Relaxed structures from a DFT study of Zn on Ga's site at the Ga core of the 30° Shockley partial in GaAs (F-43m)

They can include metastable forms and reference structures, such as a clean host or a free molecule. Learned potentials proposed many of the starting structures, and made any amorphous part.

The defect in the dipole's cell (As288Ga287Zn, net moment 1 μB), relaxed in r2SCAN:
576
Lattice="21.4436 -19.6645 0.9696 20.3312 19.6645 -0.8532 0 0 16.0337" pbc="T T T"
As 12.495 9.41 -0.363
Ga 28.722 10.224 -0.285
As 17.197 6.132 -0.184
Ga 26.454 6.939 -0.199
As 19.489 9.395 -0.165
As 26.426 9.389 -0.207
Ga 14.831 10.219 -0.235
Ga 21.804 10.207 -0.157
As 14.855 12.675 -0.214
Ga 24.113 13.477 -0.151
As 21.913 2.849 -0.068
Ga 17.263 3.682 -0.117
Ga 24.216 3.67 -0.091
As 24.151 6.121 -0.149
Ga 19.517 6.942 -0.15
As 21.805 12.662 -0.125
Ga 17.184 13.491 -0.136
As 17.256 15.947 -0.053
As 24.136 15.931 -0.078
Ga 19.58 16.776 -0.023
As 12.971 -0.455 0.142
Ga 15.217 0.415 0.054
Ga 22.028 0.398 0.05
Ga 26.855 -2.867 0.244
Ga 12.988 -2.916 0.287
As 31.652 -3.588 0.392
Ga 10.73 -6.304 0.469
Ga 31.628 -6.069 0.487
As 10.758 -3.895 0.475
As 8.392 -7.007 0.595
Ga 6.099 -2.901 0.719
Ga 34.03 -2.824 0.835
As 6.139 -0.427 0.858
Ga 3.899 0.442 0.963
As 41.204 -0.422 1.088
Ga 38.907 0.412 1.139
As 4.219 2.884 1.202
As 34.16 -0.369 1.258
Ga 6.581 3.688 1.266
As 6.637 6.145 1.368
Ga 34.487 3.758 1.507
As 34.525 6.198 1.537
Ga 8.983 6.931 1.556
Ga 11.331 10.256 1.615
As 11.428 2.81 1.682
As 32.192 2.991 1.681
As 13.69 6.131 1.72
Ga 29.905 7 1.68
As 29.891 9.438 1.696
As 9.582 -0.621 1.764
Ga 13.744 3.676 1.798
As 27.621 6.135 1.796
Ga 16.019 6.945 1.805
As 16.003 9.399 1.782
As 22.962 9.388 1.843
Ga 18.326 10.214 1.837
Ga 25.27 10.202 1.806
As 25.263 12.653 1.834
As 18.436 2.855 1.912
As 25.381 2.853 1.917
Ga 20.747 3.67 1.924
Ga 27.675 3.68 1.863
As 20.681 6.122 1.863
Ga 22.993 6.936 1.856
As 18.34 12.669 1.87
Ga 20.659 13.487 1.89
As 30.044 -0.415 1.974
Ga 25.517 0.401 2.023
As 20.712 15.943 1.973
Ga 23.025 16.774 1.956
As 16.282 -0.415 2.115
As 23.219 -0.423 2.056
Ga 11.766 0.397 2.075
Ga 18.581 0.408 2.073
As 18.725 -16.789 2.203
Ga 21.039 -15.959 2.171
As 21.105 -13.503 2.249
As 21.042 -3.686 2.193
Ga 16.41 -2.867 2.217
Ga 23.354 -2.874 2.197
Ga 16.499 -12.666 2.311
Ga 23.426 -12.685 2.259
As 16.502 -10.216 2.334
As 23.449 -10.229 2.288
Ga 18.811 -9.404 2.29
Ga 25.775 -9.416 2.332
As 18.789 -6.952 2.273
As 25.768 -6.959 2.306
Ga 21.101 -6.139 2.258
As 14.117 -3.703 2.306
As 28.053 -3.683 2.287
Ga 30.379 -2.835 2.317
Ga 14.156 -6.156 2.351
Ga 28.095 -6.14 2.377
Ga 9.556 -3.009 2.406
Ga 32.178 0.644 2.369
As 30.451 -10.258 2.483
Ga 11.876 -9.437 2.467
As 11.861 -6.995 2.495
As 32.795 -6.934 2.532
Ga 7.234 -6.202 2.615
Ga 35.14 -6.15 2.749
As 7.251 -3.757 2.668
Ga 7.492 0.415 2.745
As 35.192 -3.692 2.839
Ga 37.547 -2.895 2.93
As 2.825 -0.424 2.97
Ga 0.538 0.419 3.025
As 37.787 -0.438 3.137
Ga 35.505 0.366 3.222
As 7.796 2.828 3.258
As 35.617 2.857 3.455
Ga 10.17 3.588 3.608
As 10.164 6.072 3.594
Ga 33.379 6.996 3.561
As 12.496 9.405 3.648
Ga 31.084 3.846 3.695
As 31.052 6.26 3.683
Ga 12.494 6.932 3.699
Ga 28.736 10.223 3.722
As 14.928 2.854 3.846
As 28.844 2.858 3.85
As 17.192 6.122 3.825
Ga 26.464 6.948 3.806
As 19.491 9.392 3.843
As 26.432 9.399 3.8
Ga 14.829 10.218 3.773
As 14.849 12.679 3.798
As 21.921 2.852 3.94
Ga 17.255 3.67 3.896
Ga 24.222 3.67 3.917
As 24.161 6.123 3.859
Ga 19.513 6.938 3.859
Ga 21.807 10.21 3.85
As 21.818 12.666 3.882
Ga 17.18 13.486 3.877
Ga 24.13 13.487 3.856
As 24.183 15.946 3.927
Ga 28.918 0.377 4
As 17.236 15.943 3.968
Ga 19.563 16.772 3.99
As 19.773 -0.417 4.07
As 26.633 -0.426 4.068
Ga 15.059 0.411 4.088
Ga 22.069 0.402 4.054
As 22.181 -16.784 4.169
Ga 17.578 -15.962 4.226
Ga 24.511 -15.953 4.181
As 17.578 -3.689 4.218
As 24.533 -3.694 4.222
Ga 19.879 -2.869 4.187
As 12.734 -0.435 4.198
As 17.64 -13.503 4.296
As 24.583 -13.498 4.267
Ga 19.951 -12.683 4.262
Ga 26.916 -12.685 4.331
As 19.966 -10.226 4.291
Ga 22.283 -9.411 4.289
As 15.328 -6.961 4.34
As 22.266 -6.956 4.271
Ga 17.632 -6.14 4.279
Ga 24.588 -6.147 4.295
Ga 12.94 -2.883 4.299
Ga 26.853 -2.873 4.257
As 13.049 -10.235 4.438
As 26.951 -10.224 4.35
Ga 15.35 -9.409 4.35
As 29.3 -6.935 4.408
As 31.661 -3.586 4.401
Ga 29.287 -9.408 4.459
Ga 10.67 -6.14 4.487
Ga 31.634 -6.07 4.499
As 10.637 -3.661 4.499
As 8.384 -6.993 4.605
Ga 6.169 -2.902 4.721
Ga 34.046 -2.855 4.844
As 6.411 -0.438 4.815
Ga 4.083 0.416 4.935
Ga 32.261 0.643 4.861
As 41.152 -0.427 5.123
Ga 38.866 0.413 5.192
As 4.247 2.873 5.199
As 34.385 -0.436 5.258
Ga 6.595 3.677 5.259
As 6.647 6.138 5.364
Ga 34.516 3.757 5.478
As 34.537 6.197 5.541
As 32.236 2.97 5.64
Ga 8.987 6.93 5.558
Ga 11.33 10.256 5.625
As 11.386 2.786 5.713
As 13.678 6.113 5.734
Ga 29.905 7.002 5.714
As 29.891 9.439 5.717
Ga 13.724 3.651 5.815
Ga 27.675 3.681 5.835
As 27.62 6.137 5.805
Ga 16.011 6.933 5.812
As 16 9.389 5.786
Ga 18.325 10.207 5.843
Ga 25.268 10.198 5.815
As 25.257 12.647 5.849
As 18.44 2.856 5.918
As 25.382 2.853 5.928
Ga 20.75 3.671 5.93
As 20.682 6.122 5.87
Ga 22.993 6.935 5.86
As 22.96 9.387 5.851
As 18.344 12.662 5.874
Ga 20.663 13.485 5.893
Ga 23.033 16.779 5.948
As 30.256 -0.357 5.967
Ga 18.597 0.408 6.045
As 20.72 15.941 5.97
As 16.305 -0.42 6.062
As 23.209 -0.423 6.087
Ga 25.504 0.4 6.065
As 18.716 -16.787 6.215
Ga 21.032 -15.956 6.184
As 21.041 -3.686 6.206
Ga 16.411 -2.872 6.21
Ga 23.353 -2.875 6.206
As 21.102 -13.5 6.259
Ga 16.507 -12.663 6.316
Ga 23.422 -12.677 6.27
As 16.505 -10.214 6.346
As 23.451 -10.221 6.296
Ga 18.814 -9.403 6.301
Ga 25.778 -9.408 6.343
As 18.788 -6.951 6.287
As 25.777 -6.949 6.314
Ga 14.161 -6.16 6.345
Ga 21.101 -6.139 6.269
As 14.119 -3.708 6.284
As 28.079 -3.663 6.291
Ga 30.41 -2.796 6.329
Ga 11.626 0.386 6.271
Ga 11.876 -9.44 6.44
As 11.864 -7 6.436
Ga 28.108 -6.126 6.385
As 30.452 -10.259 6.49
As 32.792 -6.934 6.546
Ga 7.227 -6.213 6.634
Ga 9.523 -3.007 6.625
As 7.225 -3.773 6.715
Ga 35.136 -6.155 6.771
As 35.178 -3.696 6.861
As 2.867 -0.418 6.912
Ga 7.348 0.435 6.945
Ga 37.529 -2.887 6.953
Ga 0.576 0.419 6.99
As 37.715 -0.423 7.194
As 9.515 -0.614 7.254
Ga 35.428 0.447 7.305
As 7.757 2.853 7.287
As 35.607 2.904 7.472
Ga 10.148 3.605 7.63
As 10.155 6.082 7.605
Ga 33.376 7.001 7.562
Ga 31.091 3.725 7.672
As 31.077 6.178 7.684
Ga 12.489 6.935 7.708
As 12.495 9.406 7.656
Ga 28.722 10.224 7.731
As 17.196 6.133 7.834
Ga 26.455 6.938 7.813
As 26.426 9.389 7.809
Ga 14.833 10.209 7.778
As 14.859 12.663 7.802
Ga 29.039 0.442 7.947
As 21.914 2.85 7.948
As 14.949 2.853 7.853
As 28.822 2.883 7.853
Ga 17.262 3.683 7.9
Ga 24.217 3.67 7.923
As 24.151 6.122 7.868
Ga 19.516 6.942 7.867
As 19.488 9.395 7.853
Ga 21.804 10.208 7.859
As 21.805 12.662 7.893
Ga 17.186 13.485 7.879
Ga 24.113 13.477 7.866
As 24.137 15.932 7.94
As 17.256 15.941 7.965
Ga 19.582 16.773 7.992
As 19.729 -0.416 8.085
As 26.731 -0.414 8.058
Ga 15.215 0.415 8.071
Ga 22.031 0.398 8.068
As 22.192 -16.784 8.169
Ga 17.587 -15.957 8.243
Ga 24.52 -15.956 8.18
As 17.562 -3.684 8.228
As 24.541 -3.685 8.226
Ga 19.868 -2.867 8.196
As 12.97 -0.455 8.159
As 17.641 -13.499 8.307
As 24.587 -13.501 8.267
Ga 19.952 -12.68 8.273
Ga 26.922 -12.696 8.333
As 19.97 -10.224 8.299
Ga 22.286 -9.408 8.298
As 22.273 -6.953 8.278
Ga 17.62 -6.137 8.289
Ga 24.594 -6.141 8.302
Ga 12.988 -2.916 8.304
Ga 26.863 -2.868 8.256
As 13.029 -10.215 8.445
As 26.952 -10.232 8.357
Ga 15.339 -9.408 8.358
As 15.313 -6.957 8.351
As 29.296 -6.939 8.418
As 31.643 -3.589 8.422
Ga 29.285 -9.412 8.468
Ga 10.729 -6.303 8.486
Ga 31.629 -6.074 8.517
As 10.758 -3.895 8.493
As 8.392 -7.007 8.612
Ga 6.099 -2.901 8.736
Ga 34.021 -2.868 8.882
As 6.138 -0.427 8.875
Ga 3.899 0.442 8.982
As 41.219 -0.426 9.114
Ga 38.927 0.407 9.181
As 4.218 2.884 9.219
As 34.227 -0.404 9.282
Ga 6.58 3.687 9.282
As 6.636 6.143 9.385
Ga 34.519 3.765 9.515
As 34.531 6.202 9.548
Ga 8.982 6.93 9.573
Ga 11.329 10.259 9.633
As 11.428 2.81 9.699
As 32.212 3.014 9.714
As 13.69 6.132 9.739
Ga 29.907 6.998 9.689
As 29.892 9.437 9.711
As 9.582 -0.62 9.78
Ga 13.744 3.677 9.815
As 27.621 6.139 9.81
Ga 16.018 6.949 9.823
As 15.999 9.403 9.802
Ga 25.269 10.203 9.821
As 18.434 2.856 9.929
As 25.38 2.853 9.931
Ga 20.746 3.672 9.939
Ga 27.671 3.685 9.867
As 20.68 6.123 9.88
Ga 22.991 6.937 9.871
As 22.961 9.389 9.86
Ga 18.324 10.216 9.854
As 18.337 12.67 9.89
As 25.262 12.653 9.851
Ga 20.655 13.487 9.908
As 30.079 -0.43 10.046
Ga 25.527 0.401 10.036
As 20.707 15.942 9.992
Ga 23.022 16.773 9.974
As 16.279 -0.415 10.131
As 23.226 -0.422 10.07
Ga 11.765 0.397 10.092
Ga 18.578 0.409 10.088
As 18.733 -16.791 10.222
Ga 21.044 -15.959 10.19
As 21.044 -3.685 10.208
Ga 16.41 -2.867 10.233
Ga 23.357 -2.873 10.21
Ga 32.23 0.645 10.223
As 21.107 -13.503 10.266
Ga 16.507 -12.663 10.326
Ga 23.426 -12.685 10.277
As 16.504 -10.215 10.35
As 23.449 -10.229 10.305
Ga 18.814 -9.403 10.306
Ga 25.774 -9.417 10.349
As 18.79 -6.951 10.29
As 25.766 -6.959 10.322
Ga 21.103 -6.138 10.273
As 14.117 -3.703 10.323
As 28.046 -3.682 10.298
Ga 14.156 -6.156 10.367
Ga 28.093 -6.142 10.396
Ga 9.556 -3.008 10.424
Ga 30.383 -2.878 10.382
As 30.45 -10.26 10.501
Ga 11.876 -9.437 10.482
As 11.861 -6.995 10.511
As 32.797 -6.935 10.555
Ga 7.233 -6.2 10.631
As 7.251 -3.756 10.686
Ga 35.145 -6.138 10.755
Ga 7.492 0.415 10.762
As 35.174 -3.706 10.869
Ga 37.512 -2.916 10.938
As 2.829 -0.426 10.991
Ga 0.543 0.417 11.051
As 37.778 -0.451 11.161
Ga 35.512 0.397 11.271
As 7.796 2.828 11.275
As 35.633 2.878 11.471
Ga 10.17 3.589 11.625
As 10.165 6.073 11.611
Ga 33.382 6.996 11.575
Ga 31.056 3.853 11.709
As 31.052 6.266 11.697
Ga 12.493 6.936 11.716
As 12.495 9.409 11.665
Ga 28.735 10.225 11.736
As 17.19 6.125 11.843
Ga 26.461 6.951 11.82
As 26.431 9.401 11.815
Ga 14.826 10.232 11.793
As 14.839 12.691 11.82
As 14.928 2.855 11.863
As 28.824 2.873 11.868
Ga 17.254 3.673 11.913
Ga 24.218 3.672 11.93
As 24.158 6.125 11.874
Ga 19.511 6.94 11.876
As 19.489 9.395 11.86
Ga 21.805 10.211 11.868
As 21.815 12.667 11.9
Ga 17.17 13.493 11.895
Ga 24.128 13.487 11.873
As 24.18 15.946 11.945
Ga 28.908 0.405 12.029
As 21.918 2.852 11.953
As 17.22 15.948 11.985
Ga 19.548 16.769 12.007
As 19.769 -0.418 12.082
As 26.634 -0.428 12.084
Ga 15.058 0.411 12.104
Ga 22.064 0.402 12.063
As 22.182 -16.786 12.188
Ga 17.596 -15.953 12.246
Ga 24.51 -15.955 12.2
As 17.578 -3.689 12.234
As 24.53 -3.693 12.239
Ga 19.88 -2.87 12.203
As 12.733 -0.434 12.215
As 17.644 -13.497 12.314
As 24.581 -13.501 12.284
Ga 19.955 -12.679 12.28
Ga 26.913 -12.689 12.348
As 19.967 -10.223 12.308
Ga 22.284 -9.41 12.306
As 22.266 -6.956 12.287
Ga 17.632 -6.141 12.295
Ga 24.587 -6.147 12.312
Ga 12.941 -2.883 12.316
Ga 26.852 -2.878 12.274
As 26.946 -10.23 12.367
Ga 15.35 -9.409 12.366
As 15.328 -6.961 12.356
As 29.29 -6.948 12.425
As 31.655 -3.602 12.408
As 13.049 -10.235 12.453
Ga 29.279 -9.415 12.477
Ga 10.67 -6.139 12.503
Ga 31.612 -6.062 12.512
As 10.637 -3.66 12.516
As 8.384 -6.992 12.62
Ga 6.168 -2.902 12.738
Zn 34.005 -2.879 12.847
As 6.414 -0.438 12.833
Ga 4.086 0.415 12.954
As 41.145 -0.428 13.142
Ga 32.232 0.664 13.089
As 34.342 -0.453 13.243
Ga 38.854 0.406 13.214
As 4.248 2.872 13.217
Ga 6.596 3.677 13.276
As 6.647 6.138 13.381
Ga 34.525 3.764 13.496
As 34.533 6.202 13.559
Ga 8.988 6.933 13.574
Ga 11.33 10.269 13.639
As 11.386 2.787 13.731
As 32.218 3.017 13.661
Ga 29.9 7.008 13.73
As 29.889 9.444 13.731
Ga 13.724 3.653 13.832
As 13.678 6.115 13.751
As 27.614 6.144 13.821
Ga 16.01 6.939 13.83
As 15.997 9.396 13.805
Ga 25.267 10.198 13.832
As 18.44 2.856 13.934
As 25.371 2.853 13.942
Ga 20.75 3.671 13.947
Ga 27.659 3.692 13.861
As 20.682 6.123 13.887
Ga 22.993 6.935 13.878
As 22.96 9.387 13.867
Ga 18.323 10.211 13.861
As 25.257 12.647 13.865
As 18.34 12.666 13.891
Ga 20.658 13.486 13.911
As 30.202 -0.38 13.996
As 20.714 15.943 13.986
Ga 23.029 16.779 13.965
As 16.304 -0.42 14.078
As 23.194 -0.425 14.096
Ga 18.596 0.408 14.06
Ga 25.483 0.4 14.073
As 18.716 -16.791 14.237
Ga 21.031 -15.957 14.203
As 21.039 -3.688 14.223
Ga 16.412 -2.872 14.227
Ga 23.351 -2.876 14.224
As 21.101 -13.501 14.277
Ga 16.507 -12.661 14.334
Ga 23.421 -12.678 14.287
As 23.449 -10.223 14.314
Ga 18.813 -9.403 14.318
As 18.787 -6.951 14.304
As 25.772 -6.952 14.332
Ga 21.1 -6.14 14.286
As 14.12 -3.708 14.301
As 28.063 -3.666 14.315
Ga 30.404 -2.838 14.322
Ga 11.627 0.386 14.289
As 16.503 -10.213 14.363
Ga 25.776 -9.41 14.36
Ga 14.161 -6.16 14.362
Ga 28.102 -6.13 14.4
As 30.453 -10.258 14.506
Ga 11.876 -9.441 14.457
As 11.865 -7 14.452
As 32.795 -6.924 14.554
Ga 9.523 -3.007 14.641
Ga 7.227 -6.213 14.65
As 7.225 -3.773 14.731
Ga 35.135 -6.108 14.794
As 35.167 -3.662 14.864
As 2.866 -0.418 14.929
Ga 37.498 -2.894 14.978
Ga 0.575 0.418 15.004
Ga 7.35 0.435 14.963
As 37.663 -0.419 15.198
As 9.516 -0.614 15.272
Ga 35.362 0.475 15.302
As 7.758 2.854 15.304
As 35.597 2.92 15.499
Ga 10.148 3.606 15.647
As 10.156 6.084 15.622
Ga 33.372 7 15.586
Ga 31.068 3.742 15.717
As 31.068 6.191 15.7
Ga 12.49 6.938 15.724
As 14.95 2.853 15.869
As 28.805 2.885 15.867
Ga 28.983 0.441 15.968
As 19.727 -0.417 16.101
As 26.69 -0.416 16.063
As 22.192 -16.786 16.186
Ga 24.52 -15.956 16.197
As 17.561 -3.685 16.245
As 24.535 -3.688 16.247
Ga 19.867 -2.868 16.213
Ga 17.581 -15.952 16.258
As 17.639 -13.496 16.325
As 24.587 -13.501 16.284
Ga 19.95 -12.68 16.29
Ga 26.922 -12.696 16.349
As 19.968 -10.224 16.317
Ga 22.285 -9.409 16.316
As 22.27 -6.955 16.296
Ga 17.62 -6.138 16.306
Ga 24.591 -6.143 16.32
As 26.952 -10.232 16.373
Ga 15.338 -9.408 16.377
As 15.312 -6.957 16.368
As 29.296 -6.938 16.434
As 13.028 -10.216 16.463
Ga 29.285 -9.411 16.482
